Relaxed structures from a DFT study of the fcc Cu(111) / 2 atomic planes of rock-salt TiN(001) / fcc Cu(111) junction

They can include metastable forms and reference structures, such as a clean host or a free molecule. Learned potentials proposed many of the starting structures, and made any amorphous part.

The stack (Cu50N6Ti6), relaxed in r2SCAN under constraints:
62
Lattice="4.3303 0 0 -2.1652 6.3302 0 0 0 38" pbc="T T F"
Cu 2.964 0 6.5
Cu 0.799 1.266 6.5
Cu 2.964 2.532 6.5
Cu 0.799 3.798 6.5
Cu -1.366 5.064 6.5
Cu 1.505 0 8.572
Cu 3.671 1.266 8.572
Cu 1.505 2.532 8.572
Cu -0.66 3.798 8.572
Cu 1.505 5.064 8.572
Cu 2.221 1.279 10.628
Cu 0.055 5.048 10.627
Cu -2.094 6.329 10.604
Cu 0.027 2.544 10.656
Cu 2.191 3.785 10.655
Cu 0.798 6.324 12.609
Cu 0.766 1.288 12.656
Cu -1.4 5.03 12.657
Cu 2.88 2.556 12.804
Cu 0.715 3.762 12.806
Cu -0.654 6.323 14.555
Cu 3.672 1.244 14.682
Cu 1.508 5.074 14.685
Cu 1.497 2.443 15.085
Cu -0.668 3.873 15.087
Ti -0.687 2.082 17.22
N 1.48 2.109 17.234
N -0.685 4.197 17.234
Ti 1.478 4.225 17.221
Ti -0.687 6.318 17.16
N 1.479 6.318 17.285
N -0.688 2.109 19.249
N 1.478 4.197 19.25
N -0.687 6.319 19.198
Ti 1.479 2.082 19.263
Ti -0.686 4.225 19.263
Ti 1.479 6.319 19.323
Cu -0.702 2.437 21.396
Cu 1.463 3.868 21.396
Cu 1.452 1.238 21.8
Cu -0.712 5.068 21.8
Cu 1.449 6.317 21.929
Cu 2.249 2.548 23.678
Cu 0.083 3.755 23.677
Cu 0.033 1.28 23.828
Cu 2.198 5.022 23.827
Cu 0 6.317 23.875
Cu 0.774 2.527 25.828
Cu 2.939 3.767 25.827
Cu 2.911 1.263 25.857
Cu 0.745 5.031 25.855
Cu -1.436 6.312 25.88
Cu 1.462 1.247 27.912
Cu -0.703 2.513 27.912
Cu 1.462 3.779 27.912
Cu -0.703 5.045 27.912
Cu 1.462 6.311 27.912
Cu 0.003 1.247 29.984
Cu 2.169 2.513 29.984
Cu 0.003 3.779 29.984
Cu 2.169 5.045 29.984
Cu 0.003 6.311 29.984

The stack (Cu50N6Ti6), relaxed in r2SCAN under constraints:
62
Lattice="4.3303 0 0 -2.1652 6.3302 0 0 0 38" pbc="T T F"
Cu 2.964 0 6.5
Cu 0.799 1.266 6.5
Cu 2.964 2.532 6.5
Cu 0.799 3.798 6.5
Cu -1.366 5.064 6.5
Cu 1.505 0 8.572
Cu 3.671 1.266 8.572
Cu 1.505 2.532 8.572
Cu -0.66 3.798 8.572
Cu 1.505 5.064 8.572
Cu 0.058 0.01 10.627
Cu 2.219 3.779 10.629
Cu 0.072 5.06 10.605
Cu 2.195 1.275 10.656
Cu 0.026 2.517 10.655
Cu -1.367 5.05 12.61
Cu 2.937 0.015 12.654
Cu 0.764 3.759 12.662
Cu 0.719 1.285 12.793
Cu 2.883 2.492 12.812
Cu 1.513 5.047 14.563
Cu -0.655 3.803 14.699
Cu -0.657 6.303 14.666
Cu 3.663 1.168 15.065
Cu 1.499 2.59 15.093
Ti 1.485 0.768 17.206
Ti -0.679 2.899 17.226
N 1.487 2.882 17.238
Ti 1.485 5.004 17.177
N 3.652 0.791 17.25
N -0.678 4.998 17.273
N 1.487 0.784 19.217
N 1.487 4.992 19.24
Ti 3.651 0.778 19.313
N -0.678 2.9 19.253
Ti 1.485 2.883 19.265
Ti -0.68 5.015 19.283
Cu -0.666 3.199 21.398
Cu 1.499 4.622 21.423
Cu 1.51 1.988 21.795
Cu -0.655 5.818 21.822
Cu 3.679 0.742 21.928
Cu 0.718 3.297 23.682
Cu -1.445 4.504 23.694
Cu 2.931 2.031 23.83
Cu 0.772 5.775 23.835
Cu 0.799 0.74 23.881
Cu 2.194 3.282 25.835
Cu 0.03 4.524 25.836
Cu 2.238 0.738 25.886
Cu 0.056 2.02 25.861
Cu 2.223 5.788 25.865
Cu 3.672 0.736 27.919
Cu 1.507 2.002 27.919
Cu -0.658 3.268 27.919
Cu 1.507 4.534 27.919
Cu -0.658 5.8 27.919
Cu 0.801 0.736 29.991
Cu 2.966 2.002 29.991
Cu 0.801 3.268 29.991
Cu -1.364 4.534 29.991
Cu 0.801 5.8 29.991

The stack (Cu50N6Ti6), relaxed in r2SCAN under constraints:
62
Lattice="4.3303 0 0 -2.1652 6.3302 0 0 0 38" pbc="T T F"
Cu 2.964 0 6.5
Cu 0.799 1.266 6.5
Cu 2.964 2.532 6.5
Cu 0.799 3.798 6.5
Cu -1.366 5.064 6.5
Cu 1.505 0 8.572
Cu 3.671 1.266 8.572
Cu 1.505 2.532 8.572
Cu -0.66 3.798 8.572
Cu 1.505 5.064 8.572
Cu 2.22 1.278 10.628
Cu 0.054 5.047 10.63
Cu -2.094 6.327 10.606
Cu 0.028 2.543 10.656
Cu 2.192 3.784 10.657
Cu 0.796 6.324 12.613
Cu 0.765 1.285 12.657
Cu -1.397 5.029 12.664
Cu 2.88 2.553 12.799
Cu 0.717 3.759 12.809
Cu 1.511 0.001 14.567
Cu 3.673 1.254 14.685
Cu 1.508 5.08 14.683
Cu 1.498 2.455 15.086
Cu -0.668 3.88 15.091
Ti -0.68 2.102 17.228
N 1.487 2.12 17.245
Ti 1.485 4.234 17.216
Ti -0.679 6.328 17.184
N 3.652 0.003 17.279
N -0.678 4.212 17.257
N 1.486 0.01 19.246
N 1.486 4.218 19.224
N -0.679 2.1 19.258
Ti 1.485 2.119 19.275
Ti -0.68 4.223 19.319
Ti 1.484 6.317 19.287
Cu 1.497 0.337 21.41
Cu 3.664 1.762 21.42
Cu 1.509 2.962 21.82
Cu 1.507 5.466 21.819
Cu -0.653 4.215 21.936
Cu 2.883 0.457 23.694
Cu 0.716 1.663 23.705
Cu 2.931 2.931 23.846
Cu -1.396 5.517 23.839
Cu 0.797 4.223 23.891
Cu 0.029 0.438 25.846
Cu 2.194 1.679 25.848
Cu 0.056 2.944 25.876
Cu 2.237 4.226 25.897
Cu 0.056 5.506 25.872
Cu 1.507 0.423 27.932
Cu 3.672 1.689 27.932
Cu 1.507 2.955 27.932
Cu -0.658 4.221 27.932
Cu 1.507 5.487 27.932
Cu 2.966 0.423 30.004
Cu 0.801 1.689 30.004
Cu 2.966 2.955 30.004
Cu 0.801 4.221 30.004
Cu -1.364 5.487 30.004

The stack (Cu50N6Ti6), relaxed in r2SCAN under constraints:
62
Lattice="4.3303 0 0 -2.1652 6.3302 0 0 0 38" pbc="T T F"
Cu 1.443 0.008 6.5
Cu 3.608 1.274 6.5
Cu 1.443 2.54 6.5
Cu -0.722 3.806 6.5
Cu 1.443 5.072 6.5
Cu 4.314 0.008 8.572
Cu 2.149 1.274 8.572
Cu -0.016 2.54 8.572
Cu 2.149 3.806 8.572
Cu -0.016 5.072 8.572
Cu 2.868 0.008 10.605
Cu 0.699 1.294 10.623
Cu -1.467 5.052 10.622
Cu 2.85 2.554 10.659
Cu 0.685 3.792 10.658
Cu 1.371 0.004 12.614
Cu 3.566 1.297 12.661
Cu 1.4 5.041 12.662
Cu 1.441 2.566 12.805
Cu -0.724 3.773 12.805
Cu 2.82 0.006 14.565
Cu 0.657 1.256 14.693
Cu -1.507 5.086 14.691
Cu 2.832 2.457 15.094
Cu 0.668 3.886 15.09
Ti 2.85 0.01 17.165
Ti 0.684 2.104 17.225
N 2.848 2.131 17.239
N 0.683 4.219 17.24
Ti 2.849 4.247 17.225
N 0.683 0.01 17.29
N 2.85 0.01 19.203
Ti 0.683 0.01 19.329
N 0.685 2.131 19.254
Ti 2.848 2.104 19.268
Ti 0.683 4.247 19.269
N 2.85 4.219 19.254
Cu 0.697 2.456 21.399
Cu 2.863 3.885 21.402
Cu 2.871 1.254 21.8
Cu 0.707 5.084 21.803
Cu 0.71 0.005 21.929
Cu 2.085 2.564 23.688
Cu -0.079 3.771 23.688
Cu -0.039 1.296 23.832
Cu 2.127 5.041 23.833
Cu 2.156 0.003 23.879
Cu 0.675 2.543 25.836
Cu 2.84 3.781 25.835
Cu 2.827 1.283 25.872
Cu 0.661 5.041 25.87
Cu -1.508 6.327 25.889
Cu 1.374 1.262 27.922
Cu -0.791 2.528 27.922
Cu 1.374 3.794 27.922
Cu -0.791 5.06 27.922
Cu 1.374 6.326 27.922
Cu -0.085 1.262 29.994
Cu 2.08 2.528 29.994
Cu -0.085 3.794 29.994
Cu 2.08 5.06 29.994
Cu -0.085 6.326 29.994

The stack (Cu48N6Ti6), relaxed in r2SCAN under constraints:
60
Lattice="4.3303 0 0 -2.1652 6.3302 0 0 0 38" pbc="T T F"
Cu 2.964 0 6.5
Cu 0.799 1.266 6.5
Cu 2.964 2.532 6.5
Cu 0.799 3.798 6.5
Cu -1.366 5.064 6.5
Cu 1.505 0 8.572
Cu 3.671 1.266 8.572
Cu 1.505 2.532 8.572
Cu -0.66 3.798 8.572
Cu 1.505 5.064 8.572
Cu 2.192 1.264 10.649
Cu 0.054 2.535 10.637
Cu 2.222 3.796 10.603
Cu 0.054 5.058 10.632
Cu -2.136 6.328 10.651
Cu 2.834 0.01 12.749
Cu 2.921 2.541 12.668
Cu 0.817 3.795 12.713
Cu -1.4 5.038 12.671
Cu 0.664 1.244 12.765
Cu -0.599 3.767 14.641
Cu 2.091 1.539 14.675
Cu 2.06 5.996 14.677
Ti -0.241 1.659 16.602
N 1.905 1.658 16.61
N -0.243 3.764 16.579
Ti 1.886 3.77 16.601
Ti -0.243 5.867 16.587
N 1.906 5.874 16.623
Ti 1.915 1.642 18.643
N -0.254 1.666 18.61
Ti -0.261 3.778 18.646
N 1.913 3.757 18.607
N -0.255 5.875 18.571
Ti 1.915 5.876 18.694
Cu -0.248 1.992 20.79
Cu 1.915 3.404 20.799
Cu 1.925 0.781 21.181
Cu -0.239 4.607 21.187
Cu 1.928 5.861 21.302
Cu 1.131 2.087 23.071
Cu -1.034 3.297 23.071
Cu 3.344 0.819 23.213
Cu 1.18 4.567 23.214
Cu -0.956 5.858 23.259
Cu 0.465 0.81 25.244
Cu 2.603 2.073 25.216
Cu 0.438 3.315 25.216
Cu 2.631 4.579 25.245
Cu 0.481 5.859 25.268
Cu 1.913 0.794 27.3
Cu -0.252 2.06 27.3
Cu 1.913 3.326 27.3
Cu -0.252 4.592 27.3
Cu 1.913 5.858 27.3
Cu 3.372 0.794 29.372
Cu 1.207 2.06 29.372
Cu -0.959 3.326 29.372
Cu 1.207 4.592 29.372
Cu -0.959 5.858 29.372

The stack (Cu48N6Ti6), relaxed in r2SCAN under constraints:
60
Lattice="4.3303 0 0 -2.1652 6.3302 0 0 0 38" pbc="T T F"
Cu 2.964 0 6.5
Cu 0.799 1.266 6.5
Cu 2.964 2.532 6.5
Cu 0.799 3.798 6.5
Cu -1.366 5.064 6.5
Cu 1.505 0 8.572
Cu 3.671 1.266 8.572
Cu 1.505 2.532 8.572
Cu -0.66 3.798 8.572
Cu 1.505 5.064 8.572
Cu 0.068 0 10.604
Cu 2.218 1.28 10.627
Cu 0.052 5.049 10.627
Cu 0.027 2.544 10.656
Cu 2.191 3.786 10.655
Cu 0.792 6.326 12.612
Cu 0.763 1.287 12.658
Cu -1.404 5.035 12.659
Cu 2.879 2.556 12.797
Cu 0.714 3.766 12.801
Cu -0.659 6.326 14.57
Cu 3.667 1.248 14.684
Cu 1.502 5.074 14.69
Cu 1.49 2.455 15.072
Cu -0.673 3.867 15.077
Ti -0.702 2.087 17.226
Ti 1.473 4.222 17.226
Ti -0.703 6.321 17.176
N 1.469 2.111 17.26
N -0.698 4.202 17.263
N 1.468 6.319 17.299
N -0.694 6.319 19.248
N -0.693 2.103 19.26
Ti 1.455 2.104 19.268
Ti -0.673 4.215 19.27
N 1.456 4.21 19.292
Ti 1.455 6.312 19.284
Cu 1.313 0.112 21.194
Cu 3.458 1.984 21.196
Cu 1.812 4.207 21.229
Cu 2.712 0.442 23.119
Cu 0.55 1.677 23.109
Cu 2.621 2.975 23.203
Cu 0.398 4.227 23.158
Cu -1.713 5.472 23.199
Cu 1.187 0.425 25.22
Cu 3.353 1.691 25.222
Cu 1.161 2.961 25.235
Cu 1.16 5.484 25.237
Cu -1.007 4.224 25.268
Cu 4.041 0.426 27.299
Cu 1.876 1.692 27.299
Cu -0.289 2.958 27.299
Cu 1.876 4.224 27.299
Cu -0.289 5.49 27.299
Cu 2.582 0.426 29.371
Cu 0.417 1.692 29.371
Cu 2.582 2.958 29.371
Cu 0.417 4.224 29.371
Cu -1.748 5.49 29.371

The stack (Cu51N6Ti6), relaxed in r2SCAN under constraints:
63
Lattice="4.3303 0 0 -2.1652 6.3302 0 0 0 38" pbc="T T F"
Cu 2.964 0 6.5
Cu 0.799 1.266 6.5
Cu 2.964 2.532 6.5
Cu 0.799 3.798 6.5
Cu -1.366 5.064 6.5
Cu 1.505 0 8.572
Cu 3.671 1.266 8.572
Cu 1.505 2.532 8.572
Cu -0.66 3.798 8.572
Cu 1.505 5.064 8.572
Cu 2.22 1.277 10.609
Cu 0.056 2.519 10.612
Cu 0.016 5.064 10.617
Cu 2.217 3.806 10.666
Cu -2.107 6.325 10.666
Cu 0.677 3.812 12.631
Cu 0.691 6.316 12.617
Cu 0.815 1.293 12.718
Cu 2.973 2.499 12.695
Cu -1.555 5.056 12.944
Cu 3.797 0.905 14.649
Cu 1.699 2.984 14.652
Cu 0.154 5.105 14.673
Cu 2.277 5.109 15.744
Cu 1.662 0.871 15.789
Cu -0.446 3.013 15.794
Ti 4.015 0.883 17.679
Ti 1.857 2.996 17.689
Ti -0.258 5.11 17.706
N 1.872 5.105 17.749
N 1.873 0.887 17.779
N -0.294 2.997 17.77
N -0.292 0.887 19.706
N 1.873 3.009 19.742
N -0.29 5.1 19.748
Ti 1.866 0.891 19.811
Ti -0.297 2.984 19.771
Ti 1.881 5.12 19.766
Cu 1.893 3.389 21.941
Cu -0.269 4.804 21.903
Cu -0.26 2.19 22.331
Cu 1.906 6.018 22.299
Cu 1.91 0.933 22.435
Cu -1.046 3.5 24.208
Cu 1.118 4.708 24.191
Cu 1.171 2.229 24.346
Cu -1.001 5.973 24.337
Cu 3.363 0.935 24.389
Cu 0.43 3.487 26.346
Cu 2.593 4.73 26.348
Cu 0.473 0.942 26.397
Cu 2.623 2.222 26.375
Cu 0.454 5.992 26.373
Cu 1.906 0.944 28.433
Cu -0.259 2.21 28.433
Cu 1.906 3.476 28.433
Cu -0.259 4.742 28.433
Cu 1.906 6.008 28.433
Cu 3.365 0.944 30.504
Cu 1.2 2.21 30.504
Cu -0.965 3.476 30.504
Cu 1.2 4.742 30.504
Cu -0.965 6.008 30.504

One of the parted halves (Cu25N6Ti6), relaxed in r2SCAN with the first 10 atoms held:
37
Lattice="4.3303 0 0 -2.1652 6.3302 0 0 0 38" pbc="T T F"
Cu 2.964 0 6.5
Cu 0.799 1.266 6.5
Cu 2.964 2.532 6.5
Cu 0.799 3.798 6.5
Cu -1.366 5.064 6.5
Cu 1.505 0 8.572
Cu 3.671 1.266 8.572
Cu 1.505 2.532 8.572
Cu -0.66 3.798 8.572
Cu 1.505 5.064 8.572
Cu 0.069 0 10.605
Cu 2.22 1.279 10.629
Cu 0.054 5.05 10.629
Cu 0.029 2.544 10.657
Cu 2.193 3.787 10.657
Cu 0.794 6.326 12.616
Cu 0.766 1.284 12.66
Cu -1.401 5.038 12.663
Cu 2.884 2.555 12.794
Cu 0.718 3.768 12.8
Cu -0.65 6.326 14.585
Cu 3.677 1.251 14.693
Cu 1.512 5.075 14.702
Cu 1.503 2.456 15.069
Cu -0.663 3.866 15.082
Ti -0.676 2.081 17.217
Ti 1.489 4.213 17.219
Ti -0.676 6.312 17.161
N 1.491 2.1 17.285
N -0.674 4.195 17.283
N 1.49 6.312 17.33
Ti 1.49 2.088 19.232
Ti -0.675 4.206 19.231
N -0.676 2.093 19.322
N 1.49 4.201 19.323
N -0.675 6.312 19.316
Ti 1.489 6.312 19.25

One of the parted halves (Cu25), relaxed in r2SCAN with the first 10 atoms held:
25
Lattice="4.3303 0 0 -2.1652 6.3302 0 0 0 38" pbc="T T F"
Cu 1.462 1.247 27.912
Cu -0.703 2.513 27.912
Cu 1.462 3.779 27.912
Cu -0.703 5.045 27.912
Cu 1.462 6.311 27.912
Cu 0.003 1.247 29.984
Cu 2.169 2.513 29.984
Cu 0.003 3.779 29.984
Cu 2.169 5.045 29.984
Cu 0.003 6.311 29.984
Cu 1.509 1.255 21.734
Cu -0.657 2.521 21.734
Cu 1.51 3.787 21.733
Cu -0.655 5.053 21.735
Cu 1.509 6.319 21.734
Cu 0.052 1.252 23.782
Cu 2.218 2.519 23.783
Cu 0.053 3.784 23.783
Cu 2.218 5.05 23.783
Cu 0.052 6.317 23.783
Cu 2.922 1.249 25.848
Cu 0.757 2.516 25.847
Cu 2.924 3.781 25.848
Cu 0.759 5.047 25.847
Cu -1.407 6.314 25.848
